Relaxed structures: amorphous Al83Hf10Si7 oxynitride with 39% N

A learned potential made each cell by melting and quenching, and DFT then relaxed it at 0 K.

A cell of the glass, with its volume free (Al36Hf4N22O35Si3), relaxed in r2SCAN+rVV10:
100
Lattice="10.3654 0 0 0 10.3654 0 0 0 10.3654" pbc="T T T"
Al 4.1 5.941 0.093
Hf 2.612 1.931 0.222
N 4.745 7.684 0.566
N 2.423 9.837 0.621
O 7.596 8.231 0.736
Al 5.573 0.567 1.046
Al 8.387 9.816 1.072
N 7.32 1.012 1.335
O 4.366 1.848 1.324
Al 10.147 3.111 1.425
O 2.786 5.764 1.384
O 10.062 10.348 1.377
Al 1.053 6.078 1.487
O 5.115 4.988 1.581
N 7.926 5.166 1.621
N 1.259 2.022 1.802
Al 7.88 7.142 2.237
O 0.878 7.739 2.168
Al 2.108 9.061 2.231
N 0.501 4.581 2.405
Al 5.026 8.284 2.35
O 5.184 9.982 2.395
Al 6.462 4.289 2.472
Al 3.762 5.122 2.723
O 8.745 8.859 2.768
Al 0.05 0.937 2.883
N 9.104 2.491 2.888
Al 7.512 1.478 3.131
Al 4.357 2.107 3.149
Al 1.681 3.273 3.09
O 3.391 8.216 3.094
N 3.365 3.572 3.445
O 9.169 6.553 3.379
N 6.483 7.644 3.443
O 1.442 10.162 3.445
N 6.092 2.587 3.453
Hf 9.051 4.551 3.501
Al 10.274 7.838 3.739
O 4.213 6.071 4.21
Al 7.716 8.923 4.197
N 7.001 4.832 4.257
O 6.89 0.12 4.44
O 9.516 0.448 4.412
O 3.862 0.952 4.552
Al 5.993 6.298 4.574
O 1.291 2.307 4.674
O 1.376 7.182 4.674
Al 3.257 7.573 4.739
Al 2.105 0.671 4.837
Al 6.37 3.34 5.135
Al 5.261 0.023 5.255
O 9.857 4.485 5.39
N 9.207 8.368 5.423
O 4.511 8.789 5.471
Si 9.907 9.98 5.737
Al 0.82 3.421 5.929
O 7.736 2.656 6.15
Al 1.475 6.341 6.216
N 1.178 10.227 6.197
O 2.032 4.608 6.296
O 5.725 6.179 6.314
O 5.188 3.396 6.492
N 3.109 6.986 6.604
Hf 3.995 5.123 6.737
Al 8.769 4.003 6.754
Al 8.973 7.058 6.942
N 5.774 0.439 7.018
O 8.936 0.164 7.056
Al 4.285 8.245 7.177
Al 7.395 1.253 7.251
O 10.233 3.11 7.394
O 0.29 6.622 7.449
N 8.126 5.463 7.579
Al 1.692 10.157 7.938
Al 6.368 6.082 8.02
O 8.331 8.154 8.147
O 5.625 7.778 8.24
N 3.481 9.577 8.239
Al 5.327 3.159 8.332
Si 4.797 0.329 8.412
Si 9.146 9.502 8.478
O 6.952 2.379 8.717
N 4.736 4.932 8.696
O 4.237 1.845 8.868
N 0.415 9 8.857
Al 0.455 2.808 9.032
Al 0.891 7.214 9.041
N 1.248 1.161 9.126
O 2.573 7.103 9.52
N 8.571 0.14 9.612
O 6.883 6.23 9.721
O 1.827 3.612 9.819
O 5.543 10.128 9.798
Al 6.273 7.947 9.927
Al 3.409 8.65 9.997
Al 8.016 1.787 10.121
N 9.296 3.197 10.126
Hf 8.589 5.254 10.07
O 0.009 6.255 10.31
Al 0.712 10.2 10.324

A cell of the glass, with its volume free (Al36Hf4N22O35Si3), relaxed in r2SCAN+rVV10:
100
Lattice="10.4357 0 0 0 10.4357 0 0 0 10.4357" pbc="T T T"
Hf 9.175 2.753 0.061
O 9.157 6.413 0.106
N 7.128 8.705 0.075
Al 2.946 6.05 0.218
N 5.488 3.428 0.297
O 1.236 6.279 0.427
O 5.44 0.253 0.835
N 0.466 1.282 0.775
Al 3.663 3.64 0.752
O 7.782 1.45 0.956
Al 2.353 1.161 1.068
O 9.768 4.015 1.5
Al 7.282 10.144 1.459
Al 5.748 4.825 1.632
N 4.01 5.434 1.579
O 4.558 8.21 1.643
N 7.182 6.078 1.717
Al 9.044 5.662 1.811
O 9.013 9.744 1.811
O 2.851 10.148 1.927
N 2.744 2.645 2.066
Al 10.258 0.483 2.333
Al 0.849 3.179 2.453
Al 4.653 9.911 2.498
Al 3.981 6.831 2.85
O 2.254 7.348 2.858
Al 9.594 8.498 2.912
O 5.535 3.647 3.006
N 9.935 6.708 2.968
N 6.469 9.539 2.994
Al 6.887 7.718 3.077
Al 2.217 9.092 3.24
O 10.223 1.958 3.345
Al 4.053 2.609 3.438
Al 1.133 6.09 3.411
O 4.816 1.03 3.484
O 1.318 4.425 3.458
N 0.488 9.638 3.535
O 5.587 6.813 3.746
O 3.832 8.986 4.034
Al 6.88 3.421 4.062
O 8.293 8.093 4.106
O 8.578 3.965 4.222
Al 6.245 0.345 4.344
O 7.402 1.73 4.28
O 3.564 5.914 4.693
Al 9.134 2.255 4.754
Al 9.596 7.105 4.971
O 3.918 2.848 5.222
Al 5.27 5.902 5.209
O 0.835 6.395 5.175
Al 0.284 10.213 5.371
O 1.741 0.712 5.507
N 6.371 4.446 5.519
Al 4.432 8.612 5.703
O 9.377 0.899 5.913
Al 8.205 4.713 5.862
Al 2.397 6.448 5.885
O 5.546 10.021 5.859
O 10.198 8.624 5.979
Al 2.55 2.067 6.159
O 2.774 8.196 6.303
Al 5.234 3.3 6.436
N 8.622 6.369 6.403
O 9.093 3.343 6.607
N 5.356 7.147 6.571
O 6.309 1.918 6.768
N 1.73 3.357 7.097
Al 7.065 7.015 7.328
Al 5.361 0.43 7.44
O 3.739 1.422 7.414
Al 9.536 7.83 7.4
O 2.804 5.962 7.515
Hf 8.15 1.61 7.734
Al 0.104 3.55 7.73
N 4.751 4.274 7.898
N 7.918 8.502 7.859
Al 2.902 4.244 8.116
Al 4.673 6.225 8.117
Hf 2.322 8.208 8.283
N 0.424 7.365 8.535
N 4.194 9.679 8.495
Si 3.089 0.522 8.684
O 10.111 2.096 8.71
N 1.602 10.169 8.658
N 6.631 0.467 8.825
N 6.504 6.094 8.967
Al 6.165 4.219 9.145
O 10.3 4.643 9.104
Si 7.677 9.543 9.1
O 9.057 0.016 9.182
N 7.646 3.051 9.156
Al 0.263 0.55 9.468
N 3.759 7.238 9.506
Si 0.13 6.177 9.684
O 2.768 4.395 9.871
O 3.195 1.496 9.994
Hf 5.003 8.811 10.216
Al 6.282 1.726 10.37
Al 7.427 6.835 10.402

A cell of the glass, with its volume free (Al36Hf4N22O35Si3), relaxed in r2SCAN+rVV10:
100
Lattice="10.482 0 0 0 10.482 0 0 0 10.482" pbc="T T T"
O 6.869 7.383 0
O 4.124 10.15 0.023
O 4.1 4 0.122
Hf 1.293 8.242 0.302
N 7.765 9.617 0.263
O 9.786 4.743 0.362
Al 3.615 5.839 0.455
Hf 5.776 8.97 0.493
Al 6.753 5.67 0.599
Al 8.743 3.284 0.751
O 7.1 3.917 0.75
Al 0.704 1.595 0.859
O 3.488 7.625 0.939
Si 8.61 0.408 1.006
O 5.303 1.747 1.025
N 10.307 10.448 1.033
Al 8.445 7.943 1.212
Al 3.909 0.808 1.308
Al 3.123 3.418 1.467
O 5.202 5.77 1.548
N 2.377 1.774 1.614
O 2.055 4.814 1.626
O 7.981 6.31 1.756
Al 0.312 4.551 1.863
N 10.132 2.804 1.957
N 1.425 8.485 2.292
O 6.017 8.792 2.414
Al 3.207 8.511 2.54
N 8.146 0.81 2.582
Al 0.073 9.61 2.694
O 3.682 10.241 2.699
O 4.069 3.644 2.932
O 9.088 8.538 2.88
Al 5.356 4.845 3.084
O 9.947 5.351 3.243
Al 9.546 1.809 3.401
Al 8.109 5.649 3.356
N 6.983 4.279 3.582
Hf 2.322 1.163 3.747
N 0.354 0.486 4.023
O 4.003 7.857 3.996
Al 5.79 8.229 4.079
Hf 7.274 0.503 4.335
Al 3.211 4.238 4.383
N 7.193 6.995 4.487
O 2.048 5.679 4.561
Al 8.749 8.04 4.574
N 2.225 2.845 4.835
N 4.656 5.341 4.837
Al 0.289 5.68 4.785
N 8.553 2.073 5.003
Al 6.894 3.172 4.98
O 5.8 1.767 5.091
Al 3.396 6.676 5.153
O 3.371 0.396 5.31
N 6.05 9.519 5.384
N 9.934 7.086 5.5
O 8.687 9.716 5.461
Al 6.329 5.699 5.628
O 10.405 4.233 5.776
Al 10.239 0.228 5.884
Al 5.036 0.446 6.184
Al 8.981 3.366 6.297
Al 1.348 3.308 6.356
N 7.333 4.31 6.394
O 1.144 9.619 6.436
Al 2.288 0.528 6.711
Al 7.34 9.446 6.8
N 0.772 1.614 6.923
N 3.037 7.223 6.9
O 5.734 6.574 7.119
Al 9.384 6.86 7.2
Al 1.587 8.266 7.387
O 6.624 0.458 7.464
O 2.004 4.327 7.564
O 3.8 0.376 7.653
Si 4.395 7.107 7.923
N 8.095 8.115 7.857
N 8.95 2.789 8.035
O 0.561 6.961 7.952
N 9.301 0.185 8.28
Al 7.551 4.203 8.276
O 9.034 5.53 8.339
Al 2.124 5.823 8.327
Si 10.239 1.647 8.36
Al 7.687 1.458 8.57
Al 6.743 7.133 8.662
N 5.14 8.371 8.786
O 6.458 2.777 8.898
Al 3.822 9.643 8.899
O 2.15 9 8.959
O 3.787 6.077 9.071
O 6.641 5.417 9.249
Al 8.931 9.135 9.259
O 0.662 2 9.652
Al 10.133 6.042 9.685
O 1.498 6.208 10.036
N 9.778 7.765 10.358
O 8.341 1.703 10.46
Al 5.679 3.065 10.463

A cell of the glass, with its volume free (Al36Hf4N22O35Si3), relaxed in r2SCAN+rVV10:
100
Lattice="10.3793 0 0 0 10.3793 0 0 0 10.3793" pbc="T T T"
Al 4.101 0.297 0.063
Al 9.49 8.581 0.1
O 8.098 4.013 0.278
N 2.918 9.239 0.285
Si 10.11 0.719 0.506
N 5.51 3.63 0.621
Al 6.644 7.348 0.654
Al 1.329 6.618 0.772
Al 4.059 7.915 0.845
Al 7.101 10.087 0.909
N 2.763 3.763 1.042
N 0.308 5.179 1.188
O 8.889 10.297 1.166
N 0.18 7.893 1.467
Al 1.551 9.26 1.609
O 4.165 0.991 1.689
Al 4.205 2.776 1.694
Al 7.001 4.369 1.689
O 2.849 6.873 1.675
O 0.885 0.638 1.767
N 7.511 6.246 1.815
N 5.453 8.436 2.05
Si 1.52 4.259 2.081
Al 9.403 6.363 2.164
O 6.717 0.551 2.489
N 0.554 3.116 2.798
Al 5.068 10.259 2.845
O 5.551 5.011 3.043
Al 5.942 6.865 3.067
O 2.422 8.96 3.122
Si 0.652 1.528 3.246
N 7.774 3.412 3.26
O 2.243 5.168 3.332
O 4.055 3.074 3.444
Al 2.431 7.113 3.456
Al 7.775 1.516 3.622
O 9.574 5.607 3.754
Al 9.571 3.767 3.858
Al 3.936 4.845 3.86
N 9.574 1.236 3.98
O 2.02 1.179 4.069
O 4.15 6.734 4.082
Al 6.886 4.63 4.301
O 6.923 6.387 4.454
N 4.431 0.338 4.563
O 1.095 7.206 4.611
Al 2.603 9.918 4.62
O 8.777 8.784 4.803
O 7.308 0.822 5.192
Hf 3.562 2.204 5.203
O 6.082 8.511 5.317
Al 10.368 5.96 5.44
Al 7.69 7.615 5.386
O 10.17 4.098 5.543
O 3.855 4.334 5.585
O 0.994 9.723 5.619
Al 5.899 10.269 5.637
Hf 9.413 0.021 5.688
Al 4.621 7.561 5.667
O 3.225 8.595 5.683
O 6.819 4.199 5.969
Al 1.608 8.08 6.158
O 2.011 2.48 6.514
N 8.797 6.585 6.516
O 4.893 2.289 6.832
N 1.396 6.167 6.829
O 9.666 1.713 6.981
Al 0.255 3.181 7.006
Al 5.284 4.156 7.044
Al 3.05 5.361 6.984
N 4.564 6.38 6.993
Al 7.952 4.997 7.195
O 5.686 10.13 7.365
N 8.52 9.803 7.813
Al 8.674 7.883 7.886
O 6.87 7.732 7.958
O 1.679 8.578 7.951
O 9.258 4.179 8.057
Al 2.652 2.614 8.22
Al 5.326 1.199 8.273
Al 8.663 1.246 8.347
N 3.707 4.141 8.287
N 6.495 4.876 8.379
Al 5.678 6.534 8.395
Al 1.121 6.951 8.422
O 7.014 2.07 8.569
O 1.114 3.378 8.627
Al 6.795 9.404 8.656
N 3.265 1.002 8.913
O 9.894 7.362 9.11
Al 2.097 9.841 9.088
Al 6.773 3.536 9.586
O 2.128 6.25 9.65
N 5.844 0.124 9.926
N 9.614 1.89 9.886
Hf 9.988 3.874 9.919
O 0.444 9.887 9.975
Hf 3.921 4.909 10.146
N 5.071 6.776 10.158
N 7.668 8.582 10.271

A cell of the glass, with its volume free (Al34Hf5N22O34Si3), relaxed in r2SCAN+rVV10:
98
Lattice="10.3303 0 0 0 10.3303 0 0 0 10.3303" pbc="T T T"
O 0.564 5.292 0.036
O 1.961 2.851 0.195
N 7.738 2.305 0.339
O 3.208 5.168 0.445
O 8.904 9.935 0.374
Si 9.57 6.066 0.607
O 5.095 6.833 0.613
N 8.079 5.125 0.65
O 2.728 10.151 0.869
Al 6.017 1.425 1.008
Al 7.41 9.121 0.985
Al 2.694 1.549 1.115
Al 1.561 4.313 1.133
Al 3.337 6.824 1.062
Al 4.389 4.006 1.544
Al 6.55 6.087 1.465
Al 8.517 3.407 1.642
N 4.383 2.13 1.757
O 7.495 7.57 1.862
N 6.474 10.29 1.918
O 10.306 3.579 2.053
O 10 6.333 2.185
Al 2.566 9.237 2.406
O 2.678 4.368 2.607
N 5.494 5.051 2.611
N 2.743 7.357 2.643
O 1.974 1.639 2.778
N 0.824 9.27 2.829
Al 0.711 7.487 3.15
Al 0.453 2.337 3.269
N 7.78 3.326 3.317
Al 3.676 1.436 3.429
Al 5.797 9.868 3.505
O 9.458 1.243 3.621
Al 7.858 7.538 3.586
N 3.88 9.896 3.604
Si 6.611 4.509 3.804
O 7.709 5.799 3.77
Hf 9.682 5.089 4.096
Hf 3.047 5.827 4.059
O 6.632 8.519 4.301
Al 7.872 1.77 4.409
N 9.423 7.829 4.419
N 1.115 6.116 4.481
Hf 10.248 9.823 4.525
O 6.222 0.936 4.598
O 0.399 3.401 4.675
O 3.861 2.082 4.981
Al 3.142 9.002 5.121
N 6.024 4.229 5.341
O 3.906 7.393 5.418
O 8.4 10.047 5.569
N 1.387 8.871 5.709
Al 4.465 3.452 5.816
O 3.112 4.625 5.806
O 9.265 5.369 6.036
Al 7.431 8.627 6.045
Al 5.057 0.698 6.061
N 8.395 2.421 6.152
Al 10.264 2.728 6.242
Hf 0.237 7.257 6.158
O 6.708 6.883 6.316
O 3.449 10.227 6.363
N 0.354 0.955 6.476
Al 6.94 3.358 6.692
Al 5.134 7.562 6.69
N 5.889 9.37 6.847
Al 8.869 0.771 6.891
N 5.373 2.309 7.109
Al 8.028 6.076 7.121
Al 1.765 10.27 7.094
Al 2.085 4.745 7.253
N 8.891 7.764 7.386
O 0.892 3.477 7.57
O 1.389 6.312 7.706
O 7.467 4.545 8.031
O 3.34 4.136 8.311
O 4.791 6.6 8.271
N 8.095 0.272 8.443
O 1.335 9.064 8.483
Al 6.215 9.969 8.599
N 2.626 1.074 8.661
Hf 4.34 2.316 8.818
Al 1.25 2.27 8.914
Al 8.654 8.71 8.986
Al 1.106 7.376 9.137
O 4.422 9.191 9.112
Al 4.313 5.2 9.3
O 10.078 1.776 9.547
Al 5.32 7.79 9.501
Al 2.769 9.605 9.504
O 5.617 1.021 9.635
N 6.941 8.489 9.625
Al 7.19 3.951 9.732
Si 8.703 1.038 9.871
O 9.754 7.418 9.959
N 5.384 3.932 10.06
O 2.506 7.69 10.141
